Relaxed structures from a DFT study of rutile TiO2 with 2 Al for Ti and 1 O vacancy in 16 formula units; lowest arrangement found, (001) film at -2% biaxial strain

They can include metastable forms, forms that only their symmetry keeps from distorting, and reference structures, such as a clean host or a free molecule. Many lattices were held, and may come from another functional. Learned potentials proposed many of the starting structures, and made any amorphous part.

A crystal, started in the rutile structure (Al2Ti14O31), relaxed in PBEsol while clamped as a (001) film:
{"group": "Cm", "cell": {"a": 11.888, "b": 12.571, "c": 8.741, "beta": 132.84}, "sites": [["Al", "2a", 0.1237, 0, 0.4907], ["Al", "2a", 0.3659, 0, 0.4907], ["O", "2a", 0.0883, 0.5, 0.7085], ["O", "2a", 0.1192, 0, 0.7086], ["O", "2a", 0.1485, 0, 0.2981], ["O", "2a", 0.3383, 0, 0.6776], ["O", "2a", 0.3401, 0.5, 0.6811], ["O", "2a", 0.4046, 0, 0.3158], ["O", "2a", 0.4101, 0.5, 0.3157], ["O", "4b", 0.0941, 0.2448, 0.1894], ["O", "4b", 0.1204, 0.3517, 0.4902], ["O", "4b", 0.1219, 0.1505, 0.4949], ["O", "4b", 0.123, 0.0966, 0.9921], ["O", "4b", 0.127, 0.4031, 0.0169], ["O", "4b", 0.1488, 0.25, 0.7987], ["O", "4b", 0.3444, 0.25, 0.1899], ["O", "4b", 0.3681, 0.4034, 0.9919], ["O", "4b", 0.3686, 0.3517, 0.4899], ["O", "4b", 0.3717, 0.1507, 0.4948], ["O", "4b", 0.3889, 0.097, 0.0169], ["O", "4b", 0.3989, 0.2489, 0.7989], ["Ti", "2a", 0.0066, 0, 0.0144], ["Ti", "2a", 0.1321, 0.5, 0.5521], ["Ti", "2a", 0.2604, 0.5, 0.0312], ["Ti", "2a", 0.2698, 0, 0.0313], ["Ti", "2a", 0.4191, 0.5, 0.5522], ["Ti", "2a", 0.4751, 0, 0.9511], ["Ti", "4b", 0.1201, 0.2485, 0.9933], ["Ti", "4b", 0.2433, 0.2445, 0.491], ["Ti", "4b", 0.3705, 0.2515, 0.9932], ["Ti", "4b", 0.4934, 0.25, 0.4913]]}

A crystal, started in the rutile structure (Al2Ti14O31), relaxed in r2SCAN+rVV10 while clamped as a (001) film:
{"group": "Fmm2", "cell": {"a": 11.925, "b": 12.542, "c": 12.783}, "sites": [["Al", "8d", 0.1209, 0, 0.7556], ["O", "4a", 0, 0, 0.1606], ["O", "4a", 0, 0, 0.6624], ["O", "4a", 0, 0, 0.8518], ["O", "8b", 0.25, 0.25, 0.1021], ["O", "8b", 0.25, 0.25, 0.4065], ["O", "8c", 0, 0.2441, 0.9067], ["O", "8c", 0, 0.2486, 0.6019], ["O", "8d", 0.2344, 0, 0.6472], ["O", "8d", 0.246, 0, 0.8434], ["O", "16e", 0.119, 0.097, 0.4923], ["O", "16e", 0.1241, 0.1483, 0.2567], ["O", "16e", 0.1249, 0.1502, 0.7537], ["O", "16e", 0.1273, 0.0967, 0.0056], ["Ti", "4a", 0, 0, 0.5253], ["Ti", "4a", 0, 0, 0.994], ["Ti", "8b", 0.25, 0.25, 0.2558], ["Ti", "8c", 0, 0.2439, 0.7559], ["Ti", "8d", 0.1434, 0, 0.2254], ["Ti", "8d", 0.2454, 0, 0.4857], ["Ti", "16e", 0.1247, 0.2485, 0.0048]]}

A crystal, started in the rutile structure (Al2Ti14O31), relaxed in LDA while clamped as a (001) film:
{"group": "Fmm2", "cell": {"a": 11.814, "b": 12.458, "c": 12.689}, "sites": [["Al", "8d", 0.1209, 0, 0.7558], ["O", "4a", 0, 0, 0.1604], ["O", "4a", 0, 0, 0.662], ["O", "4a", 0, 0, 0.8525], ["O", "8b", 0.25, 0.25, 0.1023], ["O", "8b", 0.25, 0.25, 0.4065], ["O", "8c", 0, 0.2443, 0.9068], ["O", "8c", 0, 0.2488, 0.6022], ["O", "8d", 0.2336, 0, 0.6465], ["O", "8d", 0.2473, 0, 0.8431], ["O", "16e", 0.119, 0.0972, 0.4922], ["O", "16e", 0.124, 0.1482, 0.2565], ["O", "16e", 0.125, 0.1504, 0.754], ["O", "16e", 0.1275, 0.0967, 0.0058], ["Ti", "4a", 0, 0, 0.5247], ["Ti", "4a", 0, 0, 0.9951], ["Ti", "8b", 0.25, 0.25, 0.2557], ["Ti", "8c", 0, 0.2446, 0.7558], ["Ti", "8d", 0.1438, 0, 0.225], ["Ti", "8d", 0.2456, 0, 0.4861], ["Ti", "16e", 0.1247, 0.2487, 0.0047]]}
